Relaxed structures from a DFT study of a Si vacancy near the interface of SiO2 on Si(001) (model 3)

They can include metastable forms and reference structures, such as a clean host or a free molecule. Learned potentials proposed many of the starting structures, and made any amorphous part.

A periodic cell (H6O69Si132, charge -3, net moment 1 μB), relaxed in r2SCAN:
207
Lattice="10.8886 0 0 0 10.8886 0 0.5359 0.1607 30.0152" pbc="T T T"
O 2.573 8.388 0.167
O 8.346 2.682 0.287
Si 3.841 9.351 0.647
Si 4.306 4.246 0.719
Si 9.547 8.821 0.73
Si 1.323 1.26 0.796
Si 7.31 1.503 0.813
Si 7.563 7.345 0.787
Si 1.169 7.654 0.789
Si 9.441 3.781 0.889
Si 2.638 5.612 1.902
Si 5.591 8.192 1.881
Si 8.485 10.698 2.048
Si 5.668 2.78 2.074
Si 8.388 5.526 2.063
Si 2.798 10.862 2.098
Si 0.07 2.621 2.21
Si 1.387 9.251 3.179
Si 4.226 1.381 3.339
Si 4.238 6.77 3.272
Si 9.865 6.961 3.253
Si 1.488 4.119 3.368
Si 7.014 4.137 3.41
Si 6.897 9.531 3.36
Si 9.673 1.21 3.519
Si 2.879 8.16 4.646
Si 2.853 2.724 4.71
Si 5.572 5.441 4.72
Si 0.114 5.488 4.71
Si 8.303 8.092 4.653
Si 0.206 10.692 4.707
Si 5.577 10.91 4.729
Si 8.326 2.695 4.764
Si 1.497 1.288 6.042
Si 6.938 1.362 6.11
Si 4.218 4.076 6.084
Si 9.708 4.068 6.087
Si 1.542 6.788 6.058
Si 6.941 6.804 6.081
Si 4.215 9.504 6.057
Si 9.635 9.457 6.071
Si 0.152 2.666 7.43
Si 8.309 5.414 7.425
Si 0.142 8.122 7.418
Si 5.575 8.162 7.444
Si 2.862 10.862 7.429
Si 8.311 10.862 7.443
Si 5.579 2.724 7.452
Si 2.868 5.435 7.456
Si 9.663 1.336 8.823
Si 4.211 1.352 8.784
Si 1.512 4.037 8.795
Si 6.956 4.073 8.814
Si 4.225 6.803 8.83
Si 9.682 6.761 8.79
Si 1.483 9.5 8.789
Si 6.931 9.523 8.814
Si 11.036 5.391 10.145
Si 8.305 8.127 10.119
Si 2.882 2.704 10.166
Si 8.298 2.707 10.187
Si 5.605 5.436 10.171
Si 2.839 8.165 10.173
Si 5.557 10.911 10.151
Si 11.027 10.85 10.168
Si 1.522 1.331 11.51
Si 6.881 1.381 11.55
Si 4.253 4.069 11.532
Si 9.682 4.066 11.542
Si 1.504 6.745 11.516
Si 6.971 6.796 11.534
Si 9.635 9.472 11.495
Si 4.188 9.574 11.516
Si 11.064 2.688 12.84
Si 10.963 8.066 12.819
Si 5.579 8.208 12.795
Si 8.225 10.821 12.794
Si 2.918 5.43 12.874
Si 8.327 5.433 12.907
Si 2.853 10.905 12.934
Si 5.564 2.761 12.973
Si 9.608 1.29 14.055
Si 1.429 9.418 14.119
Si 1.573 4.033 14.207
Si 4.278 6.884 14.193
Si 6.882 9.512 14.24
Si 6.973 4.143 14.335
Si 9.662 6.774 14.321
Si 4.195 1.404 14.366
Si 10.873 10.724 15.361
Si 8.382 2.655 15.498
Si 2.812 8.163 15.502
Si 11.11 5.375 15.559
Si 5.763 5.749 15.627
Si 8.248 8.172 15.621
Si 3.047 2.965 15.733
Si 5.582 10.898 15.652
O 1.046 0.835 16.13
Si 10.104 3.639 16.75
Si 4.215 4.624 16.84
Si 7.269 1.144 16.901
Si 1.787 6.548 16.868
Si 4.005 9.623 16.865
Si 9.386 9.738 16.872
Si 0.814 2.004 17.219
O 2.332 2.592 17.232
Si 6.898 7.118 17.247
O 3.012 5.599 17.425
O 8.341 10.894 17.434
H 3.105 10.547 17.615
O 5.006 4.004 18.135
H 9.7 4.018 18.12
O 6.756 1.989 18.218
O 1.06 7.183 18.196
O 9.979 8.986 18.222
Si 5.367 8.528 18.367
O 11.208 1.261 18.58
Si 6.3 3.396 18.869
O 7.543 4.447 18.942
Si 10.603 7.665 18.931
O 9.542 6.429 18.973
Si 7.959 6.023 19.132
O 5.983 9.801 19.252
O 4.739 7.523 19.532
Si 10.901 1.236 20.151
O 5.821 3.11 20.379
O 11.025 8.114 20.437
O 9.306 1.167 20.501
O 7.699 6.323 20.738
Si 5.635 10.391 20.72
O 4.645 0.779 20.759
O 0.637 2.577 20.775
O 0.671 10.76 20.75
O 3.234 2.942 21.042
Si 4.537 7.667 21.133
Si 4.706 2.329 21.233
Si 10.903 9.417 21.382
O 7.012 10.891 21.387
O 1.575 4.947 21.45
O 3.016 7.253 21.5
O 4.893 9.201 21.547
Si 8.575 0.245 21.629
Si 1.773 3.33 21.629
O 9.321 9.696 21.636
O 5.492 6.687 21.984
Si 6.988 6.119 22.185
Si 2.316 6.069 22.353
O 6.941 4.561 22.651
O 5.205 2.503 22.767
O 0.747 9.152 22.789
O 8.751 0.962 23.058
O 1.552 2.827 23.145
O 3.457 5.25 23.155
O 7.679 6.963 23.387
O 1.321 6.697 23.451
Si 6.176 3.493 23.613
H 1.957 3.28 23.894
Si 0.629 8.061 23.974
O 9.985 7.728 24.265
O 7.209 2.573 24.439
Si 8.114 1.231 24.516
O 5.291 4.32 24.687
Si 3.901 5.135 24.701
Si 8.544 7.221 24.74
O 7.212 10.826 24.934
O 4.084 6.606 25.323
O 1.318 8.629 25.295
O 2.694 4.296 25.389
O 9.352 1.501 25.512
O 8.674 5.827 25.56
O 7.934 8.394 25.687
O 5.427 8.87 25.706
H 2.836 10.589 25.759
Si 6.868 9.595 25.949
O 0.713 2.822 26.279
Si 4.541 7.704 26.432
Si 2.135 9.478 26.414
Si 10.12 2.281 26.71
Si 1.996 3.699 26.736
O 9.256 3.62 27.029
O 3.231 8.435 27.031
Si 8.924 5.213 27.055
O 3.081 2.713 27.406
O 6.866 10.242 27.429
O 5.245 4.229 27.46
O 5.395 6.902 27.548
O 1.118 10.073 27.505
O 1.638 4.944 27.689
O 10.147 6.049 27.717
O 5.336 1.52 27.809
O 10.29 1.186 27.887
O 7.553 5.399 27.871
Si 4.536 2.899 28.094
Si 5.978 5.511 28.168
Si 6.1 0.27 28.543
Si 11.024 10.786 28.594
Si 0.53 5.643 28.676
O 9.997 9.682 29.172
O 5.028 10.221 29.302
O 1.19 6.886 29.438
H 7.785 7.26 29.371
O 7.205 0.927 29.503
O 10.873 4.463 29.626
O 4.385 3.225 29.66
O 5.695 5.455 29.756
O 0.977 0.41 29.855
H 2.453 2.358 29.859

A periodic cell (H6O69Si132, charge -2), relaxed in r2SCAN:
207
Lattice="10.8886 0 0 0 10.8886 0 0.5359 0.1607 30.0152" pbc="T T T"
O 8.35 2.592 0.336
Si 3.837 9.201 0.36
Si 8.977 9.022 0.557
Si 1.284 1.215 0.72
Si 7.274 7.341 0.739
Si 7.204 1.513 0.812
Si 4.316 4.134 0.756
Si 9.413 3.706 0.897
Si 10.728 7.663 1.273
Si 2.678 5.432 1.799
Si 2.98 10.889 1.84
Si 8.203 5.443 1.935
Si 5.451 8.244 1.9
O 1.089 8.516 1.882
Si 5.651 2.729 2.077
Si 8.27 10.713 2.052
Si 0.1 2.587 2.197
Si 1.671 9.443 3.138
Si 4.199 6.657 3.183
Si 9.717 6.654 3.218
Si 4.233 1.331 3.32
Si 1.602 4.007 3.33
Si 9.653 1.157 3.436
Si 6.969 4.075 3.408
Si 6.849 9.429 3.387
Si 0.188 5.349 4.646
Si 2.909 8.052 4.595
Si 8.35 8.069 4.611
Si 0.202 10.666 4.636
Si 2.885 2.641 4.723
Si 8.329 2.639 4.713
Si 5.559 5.424 4.685
Si 5.563 10.848 4.718
Si 1.521 1.216 6.014
Si 9.719 3.998 6.039
Si 1.523 6.747 6.006
Si 6.984 6.739 6.026
Si 4.209 9.437 6.025
Si 9.686 9.403 6.033
Si 6.936 1.314 6.071
Si 4.234 4.036 6.062
Si 0.173 2.608 7.388
Si 5.593 2.684 7.426
Si 2.868 5.398 7.409
Si 8.333 5.357 7.386
Si 0.163 8.074 7.402
Si 5.605 8.108 7.387
Si 2.864 10.785 7.411
Si 8.327 10.813 7.385
Si 4.218 1.303 8.744
Si 9.675 1.287 8.779
Si 1.523 3.995 8.753
Si 6.973 4.027 8.784
Si 9.692 6.714 8.756
Si 4.239 6.759 8.778
Si 1.501 9.442 8.78
Si 6.944 9.481 8.763
Si 2.893 2.663 10.134
Si 5.615 5.396 10.138
Si 11.051 5.351 10.118
Si 8.311 8.087 10.087
Si 11.041 10.813 10.143
Si 5.573 10.867 10.118
Si 8.319 2.663 10.158
Si 2.872 8.12 10.154
Si 1.532 1.3 11.491
Si 6.899 1.339 11.518
Si 4.262 4.035 11.506
Si 9.694 4.032 11.52
Si 1.521 6.709 11.49
Si 6.974 6.763 11.507
Si 9.643 9.438 11.463
Si 4.212 9.535 11.501
Si 11.078 2.661 12.843
Si 10.981 8.038 12.809
Si 5.596 8.175 12.803
Si 8.238 10.789 12.791
Si 2.93 5.4 12.871
Si 8.338 5.405 12.898
Si 2.87 10.877 12.927
Si 5.585 2.729 12.959
Si 9.613 1.271 14.056
Si 1.442 9.397 14.117
Si 1.577 4.018 14.212
Si 4.289 6.851 14.199
Si 6.9 9.484 14.246
Si 6.978 4.125 14.331
Si 9.671 6.754 14.315
Si 4.218 1.376 14.36
Si 10.892 10.714 15.382
Si 8.388 2.64 15.518
Si 2.823 8.14 15.523
Si 11.118 5.363 15.578
Si 8.264 8.151 15.644
Si 3.069 2.95 15.735
Si 5.776 5.731 15.657
Si 5.6 10.877 15.666
O 1.061 0.827 16.142
Si 10.119 3.622 16.765
Si 7.278 1.13 16.93
Si 4.227 4.603 16.866
Si 1.792 6.534 16.904
Si 4.013 9.613 16.878
Si 9.402 9.723 16.892
Si 0.84 1.997 17.237
O 2.359 2.581 17.23
Si 6.905 7.116 17.28
O 3.018 5.576 17.438
O 8.358 10.881 17.441
H 3.103 10.55 17.596
H 9.709 4.006 18.13
O 6.767 1.978 18.239
O 5.015 3.977 18.152
O 1.067 7.165 18.229
O 9.999 8.972 18.229
Si 5.372 8.543 18.401
O 0.357 1.275 18.6
Si 6.312 3.384 18.901
O 7.554 4.44 18.938
O 9.547 6.426 18.995
Si 10.612 7.661 18.97
Si 7.968 6.011 19.169
O 5.985 9.824 19.263
O 4.732 7.543 19.552
Si 10.932 1.258 20.175
O 5.842 3.115 20.41
O 9.331 1.191 20.484
O 11.015 8.136 20.466
Si 5.654 10.416 20.743
O 4.657 0.798 20.783
O 0.668 2.595 20.806
O 7.698 6.3 20.764
O 0.696 10.775 20.758
O 3.253 2.968 21.069
Si 4.537 7.69 21.161
Si 4.718 2.344 21.274
Si 10.916 9.448 21.411
O 7.038 10.924 21.383
O 1.597 4.971 21.491
O 3.016 7.282 21.528
Si 8.596 0.304 21.641
O 4.916 9.22 21.564
Si 1.796 3.356 21.67
O 9.344 9.754 21.679
O 5.491 6.7 21.992
Si 6.979 6.126 22.219
Si 2.322 6.102 22.399
O 6.91 4.579 22.701
O 5.205 2.514 22.807
O 0.776 9.186 22.806
O 8.773 1.09 23.031
O 1.583 2.852 23.188
O 3.456 5.302 23.224
O 7.676 6.982 23.401
O 1.311 6.732 23.476
Si 6.147 3.517 23.674
H 1.91 3.349 23.944
Si 0.624 8.099 23.993
O 9.972 7.78 24.244
Si 8.147 1.299 24.51
O 7.199 2.612 24.49
O 5.246 4.328 24.744
Si 8.546 7.26 24.748
Si 3.909 5.237 24.775
O 7.278 10.844 24.835
O 4.196 6.722 25.323
O 1.29 8.666 25.323
O 9.388 1.588 25.506
O 2.656 4.547 25.532
O 8.703 5.88 25.584
O 7.93 8.431 25.685
O 5.444 8.985 25.82
H 2.737 10.672 25.837
Si 6.915 9.679 25.925
O 0.638 3.11 26.34
Si 4.55 7.796 26.498
Si 2.079 9.518 26.459
Si 10.101 2.406 26.724
Si 1.935 3.939 26.861
O 9.136 3.663 27.071
Si 8.851 5.262 27.089
O 3.198 8.491 27.052
O 7.015 10.445 27.336
O 2.971 2.859 27.465
O 5.135 4.303 27.492
O 1.031 10.037 27.567
O 5.264 1.579 27.694
O 5.311 6.964 27.659
O 7.453 5.462 27.836
O 10.034 6.087 27.842
O 10.364 1.301 27.874
O 1.598 5.177 27.87
Si 4.466 2.936 28.089
Si 5.897 5.55 28.221
Si 6.124 0.382 28.427
Si 10.93 10.832 28.588
Si 11.262 5.682 28.852
O 9.73 9.834 29.036
O 5.165 10.229 29.149
H 7.517 7.224 29.333
O 7.157 1.096 29.421
O 10.798 4.333 29.591
H 2.288 2.266 29.67
O 4.381 3.127 29.682
O 5.707 5.372 29.812
O 0.821 0.308 29.947
O 0.69 6.87 29.919

A periodic cell (H6O69Si132, charge -2), relaxed in r2SCAN:
207
Lattice="10.8886 0 0 0 10.8886 0 0.5359 0.1607 30.0152" pbc="T T T"
O 2.58 8.39 0.145
O 8.345 2.694 0.272
Si 3.841 9.359 0.629
Si 4.301 4.251 0.696
Si 1.18 7.639 0.739
Si 9.539 8.822 0.71
Si 1.32 1.26 0.777
Si 7.31 1.511 0.79
Si 7.558 7.347 0.768
Si 9.441 3.791 0.87
Si 2.633 5.619 1.879
Si 5.589 8.199 1.861
Si 8.386 5.534 2.046
Si 8.485 10.706 2.027
Si 5.664 2.786 2.051
Si 2.789 10.862 2.084
Si 0.07 2.63 2.188
Si 4.23 6.782 3.248
Si 9.859 6.975 3.238
Si 1.371 9.259 3.166
Si 4.22 1.387 3.314
Si 1.481 4.13 3.346
Si 6.893 9.54 3.336
Si 7.008 4.145 3.386
Si 9.672 1.218 3.496
Si 8.297 8.103 4.632
Si 2.872 8.171 4.623
Si 5.571 0.03 4.703
Si 2.849 2.733 4.683
Si 8.322 2.703 4.738
Si 5.564 5.45 4.693
Si 0.108 5.5 4.688
Si 0.204 10.705 4.689
Si 1.492 1.301 6.018
Si 1.538 6.798 6.033
Si 4.21 9.511 6.03
Si 9.63 9.468 6.047
Si 6.933 1.37 6.082
Si 4.213 4.084 6.057
Si 9.702 4.077 6.06
Si 6.934 6.813 6.053
Si 0.148 2.677 7.405
Si 5.573 2.731 7.425
Si 2.862 5.443 7.429
Si 8.301 5.422 7.396
Si 0.138 8.132 7.393
Si 5.569 8.169 7.416
Si 2.857 10.872 7.402
Si 8.306 10.872 7.416
Si 9.66 1.345 8.796
Si 4.205 1.36 8.758
Si 1.508 4.046 8.769
Si 6.949 4.082 8.787
Si 4.22 6.811 8.802
Si 9.676 6.77 8.759
Si 1.478 9.511 8.763
Si 6.925 9.53 8.783
Si 2.875 2.711 10.146
Si 11.029 5.401 10.123
Si 8.299 8.135 10.097
Si 5.553 10.914 10.128
Si 11.024 10.862 10.149
Si 8.294 2.715 10.165
Si 5.597 5.444 10.151
Si 2.835 8.173 10.152
Si 1.517 1.341 11.498
Si 6.88 1.383 11.524
Si 4.245 4.078 11.516
Si 9.677 4.076 11.523
Si 1.496 6.757 11.493
Si 6.964 6.804 11.512
Si 9.63 9.481 11.47
Si 4.189 9.576 11.5
Si 11.059 2.698 12.844
Si 10.959 8.074 12.816
Si 5.577 8.212 12.798
Si 8.22 10.83 12.792
Si 2.906 5.441 12.873
Si 8.322 5.443 12.903
Si 2.85 10.913 12.932
Si 5.563 2.764 12.967
Si 9.598 1.303 14.057
Si 1.426 9.427 14.116
Si 1.559 4.049 14.214
Si 4.275 6.886 14.192
Si 6.883 9.517 14.241
Si 6.966 4.152 14.33
Si 9.657 6.783 14.321
Si 4.199 1.405 14.367
Si 10.877 10.74 15.379
Si 8.373 2.667 15.521
Si 2.807 8.168 15.516
Si 11.098 5.385 15.583
Si 5.758 5.753 15.644
Si 8.25 8.182 15.639
Si 3.043 2.97 15.744
Si 5.581 10.9 15.666
O 1.054 0.857 16.126
Si 10.104 3.641 16.774
Si 7.263 1.149 16.922
Si 4.21 4.626 16.857
Si 1.782 6.556 16.89
Si 3.998 9.63 16.878
Si 9.391 9.748 16.895
Si 0.818 2.006 17.24
O 2.334 2.601 17.243
Si 6.896 7.129 17.26
O 3.006 5.603 17.431
O 8.344 10.904 17.442
H 3.094 10.562 17.612
O 5.003 4.003 18.142
H 9.698 4.019 18.142
O 6.75 1.994 18.23
O 1.06 7.193 18.211
O 9.983 8.991 18.233
Si 5.361 8.539 18.382
O 11.206 1.241 18.578
Si 6.297 3.402 18.886
O 7.54 4.455 18.929
O 9.539 6.436 18.967
Si 10.602 7.672 18.954
Si 7.96 6.026 19.145
O 5.976 9.814 19.25
O 4.732 7.527 19.531
Si 10.904 1.232 20.158
O 5.822 3.12 20.391
O 9.308 1.165 20.497
O 11.019 8.117 20.454
O 7.697 6.324 20.741
Si 5.634 10.399 20.727
O 4.647 0.788 20.761
O 0.643 2.583 20.752
O 0.677 10.76 20.758
O 3.234 2.949 21.038
Si 4.529 7.67 21.137
Si 4.703 2.336 21.245
O 1.572 4.954 21.437
Si 10.906 9.423 21.404
O 7.016 10.891 21.382
O 3.007 7.26 21.495
O 4.891 9.204 21.544
Si 8.576 0.252 21.635
Si 1.771 3.338 21.621
O 9.326 9.705 21.651
O 5.486 6.683 21.974
Si 6.981 6.119 22.191
Si 2.31 6.072 22.349
O 6.941 4.561 22.65
O 5.202 2.507 22.776
O 0.755 9.156 22.804
O 8.744 0.985 23.054
O 1.539 2.829 23.132
O 3.455 5.252 23.143
O 1.315 6.694 23.448
O 7.665 6.972 23.385
Si 6.175 3.499 23.621
H 1.944 3.275 23.886
Si 0.625 8.055 23.983
O 9.976 7.724 24.25
Si 8.107 1.235 24.516
O 7.204 2.578 24.45
O 5.291 4.337 24.684
Si 3.893 5.139 24.693
Si 8.538 7.223 24.736
O 7.207 10.825 24.918
O 4.063 6.61 25.318
O 1.303 8.608 25.314
O 2.69 4.287 25.368
O 9.345 1.491 25.513
O 8.664 5.823 25.547
O 7.935 8.396 25.685
O 5.426 8.867 25.686
H 2.818 10.584 25.729
Si 6.864 9.595 25.935
O 0.709 2.812 26.262
Si 4.538 7.709 26.419
Si 2.132 9.479 26.409
Si 10.117 2.278 26.703
Si 1.992 3.689 26.715
O 9.256 3.619 27.021
Si 8.918 5.21 27.04
O 3.237 8.449 27.029
O 3.077 2.709 27.391
O 5.237 4.234 27.447
O 6.86 10.244 27.415
O 5.396 6.906 27.532
O 1.127 10.083 27.506
O 1.633 4.937 27.664
O 10.14 6.051 27.698
O 5.338 1.528 27.795
O 10.29 1.191 27.888
O 7.55 5.396 27.862
Si 4.53 2.903 28.077
Si 5.974 5.515 28.151
Si 6.1 0.278 28.525
Si 0.529 5.643 28.644
Si 11.022 10.787 28.587
O 9.995 9.675 29.156
O 5.027 10.236 29.294
O 1.2 6.892 29.392
H 7.781 7.261 29.352
O 7.209 0.932 29.485
O 4.375 3.228 29.646
O 10.878 4.479 29.616
O 5.69 5.462 29.741
H 2.448 2.343 29.826
O 0.956 0.4 29.866

A periodic cell (H6O69Si132, charge -1, net moment 1 μB), relaxed in r2SCAN:
207
Lattice="10.8886 0 0 0 10.8886 0 0.5359 0.1607 30.0152" pbc="T T T"
O 8.366 2.607 0.32
Si 8.994 9.025 0.541
Si 4.069 9.419 0.631
Si 1.246 1.235 0.694
Si 4.317 4.134 0.743
Si 7.317 7.319 0.709
Si 7.222 1.53 0.792
Si 9.43 3.717 0.885
Si 10.752 7.67 1.252
Si 2.684 5.434 1.791
O 1.127 8.539 1.831
Si 2.908 0.086 1.924
Si 8.228 5.443 1.934
Si 5.531 8.147 1.973
Si 8.28 10.721 2.029
Si 5.668 2.743 2.06
Si 0.094 2.594 2.198
Si 1.651 9.422 3.149
Si 4.185 6.619 3.213
Si 9.74 6.669 3.208
Si 4.268 1.367 3.346
Si 1.602 4.013 3.324
Si 9.652 1.157 3.432
Si 6.983 4.079 3.405
Si 6.872 9.461 3.401
Si 0.187 5.349 4.646
Si 2.908 8.047 4.602
Si 8.355 8.063 4.609
Si 0.193 10.663 4.637
Si 8.332 2.638 4.712
Si 2.879 2.652 4.729
Si 5.573 5.409 4.701
Si 5.563 10.849 4.735
Si 1.519 1.213 6.012
Si 9.719 3.999 6.039
Si 1.521 6.74 6.011
Si 6.987 6.739 6.031
Si 4.206 9.435 6.031
Si 9.681 9.404 6.036
Si 6.942 1.319 6.078
Si 4.238 4.032 6.072
Si 0.171 2.607 7.388
Si 5.594 2.679 7.435
Si 2.869 5.394 7.413
Si 8.336 5.355 7.39
Si 0.158 8.072 7.401
Si 5.606 8.107 7.39
Si 2.861 10.786 7.412
Si 8.328 10.814 7.392
Si 4.216 1.3 8.749
Si 9.677 1.288 8.783
Si 1.523 3.992 8.755
Si 6.974 4.027 8.787
Si 9.692 6.711 8.76
Si 4.242 6.757 8.782
Si 1.497 9.443 8.78
Si 6.944 9.48 8.766
Si 2.892 2.661 10.138
Si 11.05 5.347 10.12
Si 5.616 5.394 10.142
Si 8.311 8.085 10.089
Si 11.039 10.813 10.146
Si 5.571 10.864 10.12
Si 8.318 2.662 10.161
Si 2.868 8.116 10.154
Si 1.531 1.298 11.494
Si 6.896 1.338 11.519
Si 4.261 4.032 11.508
Si 9.693 4.03 11.523
Si 1.519 6.706 11.492
Si 6.974 6.761 11.51
Si 9.641 9.437 11.465
Si 4.21 9.531 11.5
Si 11.076 2.658 12.845
Si 10.978 8.036 12.809
Si 5.594 8.172 12.804
Si 8.233 10.787 12.79
Si 2.928 5.398 12.872
Si 8.336 5.403 12.9
Si 2.868 10.874 12.928
Si 5.583 2.726 12.961
Si 9.609 1.268 14.055
Si 1.44 9.393 14.117
Si 1.575 4.016 14.213
Si 4.287 6.848 14.2
Si 6.897 9.482 14.246
Si 6.977 4.122 14.332
Si 9.67 6.752 14.316
Si 4.217 1.372 14.361
Si 10.891 10.712 15.38
Si 8.386 2.637 15.518
Si 2.821 8.136 15.523
Si 11.116 5.361 15.578
Si 8.263 8.15 15.643
Si 3.065 2.945 15.738
Si 5.775 5.728 15.657
Si 5.597 10.874 15.668
O 1.061 0.834 16.125
Si 10.116 3.62 16.764
Si 7.275 1.128 16.931
Si 4.225 4.598 16.868
Si 1.791 6.531 16.905
Si 4.009 9.611 16.879
Si 9.403 9.722 16.894
Si 0.834 1.993 17.233
O 2.354 2.577 17.23
Si 6.905 7.115 17.277
O 3.016 5.573 17.435
O 8.356 10.879 17.438
H 3.095 10.549 17.589
H 9.703 4.005 18.128
O 6.767 1.976 18.238
O 5.016 3.974 18.151
O 1.067 7.165 18.227
O 9.998 8.969 18.229
Si 5.37 8.541 18.402
O 0.34 1.258 18.585
Si 6.313 3.383 18.901
O 7.554 4.44 18.934
O 9.547 6.424 18.992
Si 10.611 7.659 18.97
Si 7.968 6.01 19.165
O 5.98 9.826 19.26
O 4.739 7.537 19.552
Si 10.924 1.253 20.164
O 5.844 3.115 20.411
O 9.326 1.189 20.487
O 11.015 8.133 20.466
Si 5.649 10.416 20.741
O 4.654 0.8 20.783
O 0.665 2.595 20.775
O 7.691 6.306 20.757
O 0.693 10.775 20.752
O 3.25 2.973 21.056
Si 4.536 7.689 21.16
Si 4.713 2.347 21.268
Si 10.916 9.449 21.407
O 7.034 10.917 21.385
O 1.588 4.971 21.468
O 3.013 7.282 21.52
Si 8.591 0.297 21.64
Si 1.789 3.356 21.645
O 4.91 9.22 21.561
O 9.344 9.751 21.681
O 5.489 6.705 22.001
Si 6.979 6.129 22.213
Si 2.311 6.1 22.378
O 6.914 4.582 22.697
O 5.194 2.523 22.805
O 0.779 9.189 22.803
O 8.76 1.076 23.038
O 1.565 2.85 23.163
O 3.443 5.297 23.206
O 7.685 6.983 23.395
O 1.299 6.725 23.461
Si 6.143 3.524 23.665
H 1.911 3.338 23.915
Si 0.628 8.097 23.983
O 9.976 7.796 24.261
Si 8.131 1.3 24.509
O 7.186 2.614 24.491
O 5.247 4.345 24.736
Si 8.55 7.262 24.741
Si 3.898 5.235 24.752
O 7.259 10.852 24.864
O 4.158 6.72 25.319
O 1.313 8.65 25.315
O 9.37 1.589 25.512
O 2.658 4.529 25.517
O 8.711 5.883 25.581
O 7.919 8.423 25.686
O 5.428 8.969 25.812
H 2.744 10.671 25.833
Si 6.898 9.664 25.921
O 0.628 3.112 26.334
Si 2.083 9.514 26.447
Si 4.531 7.784 26.488
Si 10.092 2.411 26.715
Si 1.929 3.939 26.841
O 9.134 3.668 27.082
Si 8.849 5.267 27.083
O 3.201 8.501 27.077
O 6.973 10.398 27.359
O 2.955 2.86 27.472
O 5.152 4.266 27.491
O 1.031 10.036 27.556
O 5.217 1.537 27.719
O 5.284 6.944 27.654
O 1.599 5.187 27.846
O 7.45 5.474 27.829
O 10.361 1.308 27.872
O 10.024 6.091 27.856
Si 4.449 2.922 28.09
Si 5.892 5.534 28.202
Si 6.132 0.382 28.434
Si 10.926 10.834 28.564
Si 11.272 5.691 28.834
O 9.727 9.836 29.023
H 7.489 7.231 29.318
O 5.21 10.238 29.259
O 7.175 1.119 29.397
H 2.293 2.259 29.647
O 10.834 4.343 29.597
O 4.369 3.12 29.686
O 5.701 5.371 29.799
O 0.816 0.3 29.935
O 0.714 6.882 29.901
